Relaxed structures: Cmcm TaB(010) on F-43m BP(100)

2 cells of TaB(010) on 2 of BP(100), with [10-1] along [001]; the film is strained by +1.6% and −2.2% in the plane and +0.4% along its normal. The learned potential PET-MAD placed the film on the substrate, for up to three pairs of terminations. DFT then relaxed up to 6 Å on each side of the interface, with the rest of the substrate held and the rest of the film rigid, and the same atoms of each slab alone.

The interface (32 B, 20 P and 12 Ta atoms), relaxed in r2SCAN+rVV10:
64
Lattice="3.201 3.201 0 -3.201 3.201 0 0 0 48" pbc="T T F"
B 3.195 3.197 7.003
P -0.001 1.741 7.278
P 0.002 4.653 7.281
B -1.598 1.602 8.477
B 1.6 1.599 8.474
P -1.596 3.201 9.62
P 1.599 3.201 9.618
B 0 0 10.744
B 0.001 3.202 10.745
P 0 1.601 11.875
P 0 4.802 11.875
B -1.601 1.601 13.007
B 1.601 1.601 13.007
P -1.6 3.201 14.139
P 1.6 3.201 14.139
B 0 0 15.27
B 0 3.201 15.27
P 0 1.601 16.402
P 0 4.802 16.402
B -1.601 1.601 17.534
B 1.601 1.601 17.534
P -1.6 3.201 18.666
P 1.6 3.201 18.666
B 0 0 19.797
B 0 3.201 19.797
P 0 1.601 20.929
P 0 4.802 20.929
B -1.601 1.601 22.061
B 1.601 1.601 22.061
P -1.6 3.201 23.195
P 1.601 3.201 23.195
B 0 0.001 24.327
B 0 3.201 24.331
P 0.001 1.598 25.465
P 0.001 4.806 25.463
B -1.599 4.8 26.586
B 1.601 4.8 26.586
P -1.605 3.199 27.73
P 1.605 3.199 27.73
B 0 3.202 28.842
Ta -1.601 1.602 29.837
Ta 1.601 1.602 29.837
B 0 0.002 30.657
B 0 3.203 30.668
B -1.598 3.203 31.642
B 1.597 3.203 31.642
Ta 0 1.606 32.381
Ta 0 4.8 32.381
Ta -1.601 3.203 34.214
Ta 1.6 3.203 34.214
B -0.001 1.603 34.941
B -0.001 4.804 34.941
B -1.601 1.603 35.995
B 1.6 1.603 35.995
Ta 0 0.003 36.724
Ta 0 3.204 36.724
Ta -1.602 1.603 38.529
Ta 1.599 1.603 38.529
B 0 0.002 39.282
B 0 3.203 39.282
B -1.602 3.204 40.263
B 1.599 3.204 40.263
Ta -0.003 1.602 41.028
Ta -0.003 4.803 41.028

The slab of F-43m BP(100) alone (20 B and 20 P atoms), relaxed in r2SCAN+rVV10:
40
Lattice="3.201 3.201 0 -3.201 3.201 0 0 0 34.56" pbc="T T F"
B 3.195 3.197 6.747
P -0.001 1.741 7.022
P 0.002 4.653 7.025
B -1.598 1.602 8.22
B 1.6 1.599 8.218
P -1.596 3.201 9.363
P 1.599 3.201 9.362
B 0 0 10.488
B 0.001 3.202 10.488
P 0 1.601 11.619
P 0 4.802 11.619
B -1.601 1.601 12.751
B 1.601 1.601 12.751
P -1.6 3.201 13.882
P 1.6 3.201 13.882
B 0 0 15.014
B 0 3.201 15.014
P 0 1.601 16.146
P 0 4.802 16.146
B -1.601 1.601 17.277
B 1.601 1.601 17.277
P -1.6 3.201 18.409
P 1.6 3.201 18.409
B 0 0 19.541
B 0 3.201 19.541
P 0 1.601 20.673
P 0 4.802 20.673
B -1.601 1.601 21.805
B 1.601 1.601 21.805
P -1.6 3.201 22.939
P 1.601 3.201 22.939
B 0 0 24.068
B 0 3.201 24.075
P 0 1.595 25.206
P 0 4.807 25.206
B -1.6 4.801 26.336
B 1.601 4.801 26.336
P -1.749 3.2 27.574
P 1.755 3.2 27.575
B 0.003 3.2 27.752

The strained slab of Cmcm TaB(010) alone (12 B and 12 Ta atoms), relaxed in r2SCAN+rVV10:
24
Lattice="3.201 3.201 0 -3.201 3.201 0 0 0 25.6" pbc="T T F"
Ta -1.604 1.618 7.199
Ta 1.597 1.618 7.199
B -0.004 0.017 7.955
B -0.004 3.218 7.955
B -1.604 3.218 8.937
B 1.597 3.218 8.937
Ta -0.004 1.618 9.707
Ta -0.004 4.819 9.707
Ta -1.604 3.218 11.555
Ta 1.597 3.218 11.555
B -0.004 1.618 12.275
B -0.004 4.819 12.275
B -1.604 1.618 13.329
B 1.597 1.618 13.329
Ta -0.003 0.018 14.059
Ta -0.003 3.219 14.059
Ta -1.605 1.618 15.863
Ta 1.596 1.618 15.863
B -0.002 0.017 16.617
B -0.002 3.218 16.617
B -1.605 3.219 17.598
B 1.596 3.219 17.598
Ta -0.005 1.617 18.362
Ta -0.005 4.818 18.362

The interface (32 B, 20 P and 12 Ta atoms), relaxed in r2SCAN+rVV10:
64
Lattice="3.201 3.201 0 -3.201 3.201 0 0 0 48" pbc="T T F"
B 3.195 3.197 6.86
P -0.001 1.741 7.135
P 0.002 4.653 7.137
B -1.598 1.602 8.333
B 1.6 1.599 8.331
P -1.596 3.201 9.476
P 1.599 3.201 9.475
B 0 0 10.601
B 0.001 3.202 10.601
P 0 1.601 11.732
P 0 4.802 11.732
B -1.601 1.601 12.863
B 1.601 1.601 12.863
P -1.6 3.201 13.995
P 1.6 3.201 13.995
B 0 0 15.127
B 0 3.201 15.127
P 0 1.601 16.259
P 0 4.802 16.259
B -1.601 1.601 17.39
B 1.601 1.601 17.39
P -1.6 3.201 18.522
P 1.6 3.201 18.522
B 0 0 19.654
B 0 3.201 19.654
P 0 1.601 20.785
P 0 4.802 20.785
B -1.601 1.601 21.917
B 1.601 1.601 21.917
P -1.601 3.201 23.049
P 1.6 3.201 23.049
B -0.001 3.2 24.182
B 3.201 3.2 24.182
P -0.001 1.601 25.313
P -0.001 4.799 25.313
B 1.6 1.599 26.459
B 1.599 4.8 26.459
P -1.613 3.2 27.568
P 1.611 3.2 27.568
B -0.002 3.199 28.619
B -0.002 1.661 29.701
B -0.002 4.738 29.701
Ta -1.644 3.199 30.151
Ta 1.641 3.199 30.151
Ta -0.002 1.607 32.096
Ta -0.002 4.791 32.096
B -1.603 3.199 32.774
B 1.599 3.199 32.775
B 1.598 1.598 33.891
B 1.598 4.8 33.891
Ta -0.002 3.199 34.626
Ta 3.199 3.199 34.607
Ta 1.598 1.599 36.421
Ta 1.598 4.8 36.421
B -0.002 3.199 37.133
B 3.199 3.199 37.133
B -0.002 1.598 38.233
B -0.002 4.799 38.233
Ta -1.602 3.198 38.906
Ta 1.599 3.198 38.906
Ta 0 1.598 40.81
Ta 0 4.799 40.81
B -1.6 3.198 41.187
B 1.601 3.198 41.187

The strained slab of Cmcm TaB(010) alone (12 B and 12 Ta atoms), relaxed in r2SCAN+rVV10:
24
Lattice="3.201 3.201 0 -3.201 3.201 0 0 0 25.6" pbc="T T F"
B -0.004 1.597 7.03
B -0.004 4.798 7.03
Ta -1.604 3.198 7.48
Ta 1.597 3.198 7.48
Ta -0.004 1.597 9.4
Ta -0.004 4.799 9.4
B -1.604 3.198 10.054
B 1.597 3.198 10.054
B 1.597 1.598 11.188
B 1.597 4.799 11.188
Ta -0.004 3.198 11.902
Ta 3.197 3.198 11.902
Ta 1.596 1.598 13.709
Ta 1.597 4.799 13.709
B -0.004 3.198 14.421
B 3.197 3.198 14.421
B -0.003 1.597 15.521
B -0.003 4.798 15.521
Ta -1.604 3.197 16.195
Ta 1.597 3.197 16.195
Ta -0.002 1.597 18.098
Ta -0.002 4.798 18.098
B -1.602 3.198 18.476
B 1.599 3.198 18.476

The interface (32 B, 20 P and 12 Ta atoms), relaxed in r2SCAN+rVV10:
64
Lattice="3.201 3.201 0 -3.201 3.201 0 0 0 48" pbc="T T F"
P 0.001 4.794 6.548
B -1.128 4.801 8.017
B 1.129 4.803 8.021
P -1.6 3.201 8.997
P 1.602 3.201 8.995
B 0.001 0.044 10.151
B 0.001 3.156 10.152
P 0 1.599 11.302
P 0.001 4.801 11.263
B -1.601 1.601 12.414
B 1.601 1.601 12.414
P -1.6 3.201 13.546
P 1.6 3.201 13.546
B 0 0 14.678
B 0 3.201 14.678
P 0 1.601 15.809
P 0 4.802 15.809
B -1.601 1.601 16.941
B 1.601 1.601 16.941
P -1.6 3.201 18.073
P 1.6 3.201 18.073
B 0 0 19.204
B 0 3.201 19.204
P 0 1.601 20.336
P 0 4.802 20.336
B -1.601 1.601 21.468
B 1.601 1.601 21.468
P -1.6 3.201 22.6
P 1.6 3.201 22.6
B 0 3.203 23.733
B 0 6.399 23.733
P 0 1.6 24.863
P -0.001 4.801 24.873
B -1.593 1.601 25.998
B 1.591 1.601 25.999
P -1.602 3.201 27.136
P 1.599 3.202 27.136
B -0.002 3.261 28.226
B -0.002 6.343 28.226
P -0.002 1.601 29.044
Ta -1.602 3.203 30.211
Ta 1.598 3.203 30.211
B -0.002 1.602 31.149
B -0.002 4.803 31.059
B -0.002 3.211 32.056
B -0.002 6.395 32.056
Ta 1.6 1.602 32.794
Ta 1.597 4.803 32.794
Ta -0.002 3.203 34.628
Ta 3.199 3.202 34.629
B 1.598 1.602 35.353
B 1.598 4.803 35.353
B -1.603 3.203 36.407
B 1.598 3.203 36.407
Ta -0.002 1.603 37.137
Ta -0.002 4.804 37.137
Ta -1.603 3.202 38.941
Ta 1.598 3.202 38.941
B -0.003 1.603 39.695
B -0.003 4.804 39.695
B -0.002 3.201 40.675
B 3.199 3.201 40.675
Ta 1.597 1.6 41.441
Ta 1.597 4.801 41.441
